Relaxed surfaces of Ga2AsP (I-42d)

Miller indices refer to the conventional cell with roughly a = 5.5 Å, c = 11.0 Å. A slab's termination, or an adsorbate's site, needn't be the most stable one. Unless it was free, the lattice is the bulk crystal's, which may come from another functional.

A (110) slab (6 As, 12 Ga and 6 P atoms), relaxed in r2SCAN+rVV10:
24
Lattice="6.7802 0 0 -2.2534 6.3948 0 0 0 23.8294" pbc="T T F"
As 2.33 3.137 6.747
P -2.212 6.374 6.83
Ga 2.538 5.44 7.425
Ga 0.216 2.206 7.466
Ga -1.225 5.613 8.842
Ga 3.324 2.504 8.92
As 3.306 0.063 9.015
P 5.571 3.255 8.981
As 6.721 0.04 10.903
Ga -0.043 2.486 10.916
P 2.198 3.246 10.889
Ga 2.171 5.608 11.033
Ga 3.298 2.41 12.797
P 3.325 0.049 12.94
As 5.594 3.238 12.926
Ga -1.17 5.684 12.913
P 6.698 0.057 14.849
As 2.179 3.26 14.815
Ga 2.197 5.702 14.909
Ga -0.098 2.415 14.987
Ga 3.665 2.243 16.404
Ga -0.911 5.403 16.363
P -1.085 3.177 16.999
As 1.204 6.335 17.082

A (102) slab (12 As, 24 Ga and 12 P atoms), relaxed in r2SCAN+rVV10:
48
Lattice="5.5401 0 0 0 15.6611 0 0 0 23.8239" pbc="T T F"
As 0.062 11.72 6.748
As 0.088 15.653 6.738
P 0.074 3.938 6.828
P 0.048 7.835 6.838
Ga 4.47 2.005 7.399
Ga 4.502 5.874 7.44
Ga 4.406 13.701 7.448
Ga 4.438 9.74 7.488
Ga 1.221 3.921 8.898
Ga 1.282 7.881 8.857
Ga 1.337 11.733 8.865
Ga 1.276 15.603 8.906
As 2.664 1.952 8.982
As 2.669 5.88 8.996
P 2.671 9.786 9.007
P 2.667 13.69 8.995
P 5.463 3.91 10.902
As 5.467 7.832 10.915
As 5.464 11.741 10.888
Ga 4.06 13.742 10.927
P 5.461 15.651 10.876
Ga 4.137 1.949 10.953
Ga 4.075 5.825 11.016
Ga 3.999 9.787 10.988
Ga 1.305 3.952 12.808
Ga 1.229 15.651 12.836
As 2.697 1.946 12.909
P 2.693 5.867 12.922
Ga 1.366 7.828 12.871
P 2.691 9.787 12.948
Ga 1.29 11.696 12.897
As 2.694 13.697 12.936
As 5.439 3.898 14.828
As 5.434 7.825 14.842
P 5.437 11.749 14.829
P 5.441 15.652 14.817
Ga 3.991 5.856 14.926
Ga 4.046 9.836 14.918
Ga 4.052 1.896 14.967
Ga 4.107 13.705 14.959
Ga 1.668 0.038 16.336
Ga 1.732 3.903 16.384
Ga 1.7 7.773 16.425
Ga 1.636 11.738 16.376
P 2.818 1.942 16.986
P 2.844 5.839 16.996
As 2.858 9.786 17.086
As 2.832 13.718 17.076

A (211) slab (10 As, 20 Ga and 10 P atoms), relaxed in r2SCAN+rVV10 with the first 15 atoms held:
40
Lattice="6.7802 0 0 -0.0099 10.3613 0 0 0 25.7562" pbc="T T F"
Ga 5.674 2.941 10.84
P 6.77 8.88 11.201
Ga 4.537 9.566 11.533
As 5.644 5.18 11.806
Ga 3.355 5.938 12.167
As 4.517 1.479 12.41
Ga 2.228 2.273 12.683
P 3.38 8.14 13.014
Ga 1.147 8.862 13.258
P 2.253 4.439 13.619
Ga 0.02 5.125 13.951
As 1.127 0.738 14.223
Ga 5.618 1.496 14.585
As 6.77 7.399 14.828
Ga 4.482 8.193 15.1
As 0.924 2.997 6.952
As 0.284 0.595 7.315
Ga 5.902 4.347 7.816
P 5.855 6.673 7.964
Ga 4.901 0.797 8.264
P 4.358 2.965 8.825
Ga 3.791 7.216 8.787
Ga 2.088 3.547 9.068
As 3.39 9.565 9.304
Ga 1.032 0.048 9.664
As 2.203 5.847 9.946
Ga 6.711 6.733 10.217
P 1.106 2.175 10.654
P 5.624 3.689 15.431
Ga 3.348 4.312 15.748
P 4.452 0.036 16.014
Ga 2.174 0.736 16.461
As 3.364 6.607 16.583
Ga 1.161 7.472 17.113
Ga 0.298 4.075 17.244
As 2.387 2.935 17.508
Ga 5.787 9.519 17.717
Ga 5.114 7.175 18.128
P 1.25 9.641 18.052
P 0.156 5.903 18.635

A (001) slab (6 As, 12 Ga and 6 P atoms), relaxed in r2SCAN+rVV10:
24
Lattice="5.5401 0 0 0 5.5401 0 0 0 30.542" pbc="T T F"
Ga 1.38 4.105 8.063
As 5.343 0.206 8.176
P 2.95 2.598 8.287
Ga 1.44 1.372 9.715
Ga 4.114 4.159 9.716
As 0.004 2.765 11.13
P 2.772 5.534 11.112
Ga 4.144 1.318 12.502
Ga 1.394 4.22 12.505
P 0 0 13.882
As 2.771 2.77 13.896
Ga 1.311 1.385 15.271
Ga 4.229 4.155 15.271
As 2.771 0 16.646
P 0 2.77 16.66
Ga 4.144 1.452 18.04
Ga 1.394 4.09 18.037
As 0.004 0.005 19.412
P 2.772 2.776 19.43
Ga 1.44 1.398 20.827
Ga 4.114 4.151 20.826
P 2.95 0.172 22.255
As 5.343 2.565 22.366
Ga 1.38 4.205 22.479
